Relaxed structures: Sb(0001) on TaN(10−11) (ε-TaN structure)

The metal film is strained to fit the substrate, and the learned potential PET-MAD placed it. DFT then relaxed the substrate's upper half and the film's two nearest planes, with the rest of the film rigid.

The substrate's slab alone (48 N and 48 Ta atoms), relaxed in r2SCAN+rVV10:
96
Lattice="-4.528 9.3381 0 -11.8929 0 0 0 0 31.3642" pbc="T T F"
N -12.038 1.719 5.5
N -6.091 1.719 5.5
N -14.302 6.388 5.5
N -8.355 6.388 5.5
Ta -7.976 1.857 6.058
Ta -2.03 1.857 6.058
Ta -10.241 6.526 6.058
Ta -4.294 6.526 6.058
N -9.614 0.445 6.328
N -3.667 0.445 6.328
N -11.878 5.114 6.328
N -5.931 5.114 6.328
Ta -11.133 3.248 6.386
Ta -5.187 3.248 6.386
Ta -13.397 7.917 6.386
Ta -7.451 7.917 6.386
Ta -11.678 0.069 6.712
Ta -5.731 0.069 6.712
Ta -13.942 4.738 6.712
Ta -7.995 4.738 6.712
N -9.309 3.021 7.314
N -3.363 3.021 7.314
N -11.573 7.69 7.314
N -5.627 7.69 7.314
N -7.396 1.048 7.854
N -1.449 1.048 7.854
N -9.66 5.717 7.854
N -3.713 5.717 7.854
Ta -9.493 1.164 8.384
Ta -3.547 1.164 8.384
Ta -11.758 5.833 8.384
Ta -5.811 5.833 8.384
Ta -12.463 2.621 8.793
Ta -6.516 2.621 8.793
N -13.36 4.442 8.791
N -7.413 4.442 8.791
Ta -14.727 7.29 8.793
Ta -8.78 7.29 8.793
N -15.624 9.111 8.791
N -9.677 9.111 8.791
Ta -9.488 4.046 9.193
Ta -3.542 4.046 9.193
Ta -11.752 8.715 9.193
Ta -5.806 8.715 9.193
N -10.688 2.336 9.752
N -4.741 2.336 9.752
N -12.951 7.005 9.752
N -7.005 7.005 9.752
N -8.827 0.354 10.275
N -2.88 0.354 10.275
N -11.091 5.023 10.275
N -5.144 5.023 10.275
Ta -10.912 0.471 10.835
Ta -4.965 0.471 10.835
Ta -13.176 5.141 10.835
Ta -7.229 5.141 10.835
Ta -7.951 1.924 11.234
Ta -2.005 1.924 11.234
N -8.826 3.757 11.237
N -2.88 3.757 11.237
Ta -10.215 6.593 11.234
Ta -4.269 6.593 11.234
N -11.09 8.426 11.237
N -5.144 8.426 11.237
Ta -10.91 3.36 11.644
Ta -4.964 3.36 11.644
Ta -13.174 8.03 11.644
Ta -7.228 8.03 11.644
N -12.117 1.641 12.174
N -6.171 1.641 12.174
N -14.382 6.31 12.174
N -8.435 6.31 12.174
N -12.482 4.364 12.714
N -6.536 4.364 12.714
N -14.746 9.033 12.714
N -8.8 9.033 12.714
Ta -8.697 4.395 13.316
Ta -2.751 4.395 13.316
Ta -10.961 9.065 13.316
Ta -5.015 9.065 13.316
Ta -9.267 1.268 13.642
Ta -3.321 1.268 13.642
Ta -11.531 5.937 13.642
Ta -5.585 5.937 13.642
N -10.271 3.009 13.7
N -4.324 3.009 13.7
N -12.535 7.678 13.7
N -6.588 7.678 13.7
Ta -12.393 2.597 13.97
Ta -6.447 2.597 13.97
Ta -14.657 7.266 13.97
Ta -8.711 7.266 13.97
N -7.506 1.032 14.527
N -1.56 1.032 14.527
N -9.77 5.701 14.527
N -3.824 5.701 14.527

The strained film alone (42 Sb atoms), relaxed in r2SCAN+rVV10:
42
Lattice="-4.528 9.3381 0 -11.8929 0 0 0 0 31.3642" pbc="T T F"
Sb -7.898 0.472 16.424
Sb -3.448 1.806 16.424
Sb -10.89 3.14 16.424
Sb -6.44 4.474 16.424
Sb -13.883 5.808 16.424
Sb -9.433 7.142 16.424
Sb -4.983 8.476 16.424
Sb -10.354 0.799 17.926
Sb -5.904 2.133 17.926
Sb -13.347 3.467 17.926
Sb -8.897 4.801 17.926
Sb -4.447 6.135 17.926
Sb -11.89 7.469 17.926
Sb -7.439 8.803 17.926
Sb -1.11 0.924 20.369
Sb -8.552 2.258 20.369
Sb -4.102 3.592 20.369
Sb -11.545 4.926 20.369
Sb -7.095 6.26 20.369
Sb -14.538 7.594 20.369
Sb -10.088 8.928 20.369
Sb -8.041 0.035 21.879
Sb -3.591 1.369 21.879
Sb -11.033 2.703 21.879
Sb -6.583 4.037 21.879
Sb -14.026 5.371 21.879
Sb -9.576 6.705 21.879
Sb -5.126 8.039 21.879
Sb -10.522 0.48 24.15
Sb -6.072 1.814 24.15
Sb -1.621 3.148 24.15
Sb -9.064 4.482 24.15
Sb -4.614 5.816 24.15
Sb -12.057 7.15 24.15
Sb -7.607 8.484 24.15
Sb -1.11 0.924 25.66
Sb -8.552 2.258 25.66
Sb -4.102 3.592 25.66
Sb -11.545 4.926 25.66
Sb -7.095 6.26 25.66
Sb -14.538 7.594 25.66
Sb -10.088 8.928 25.66
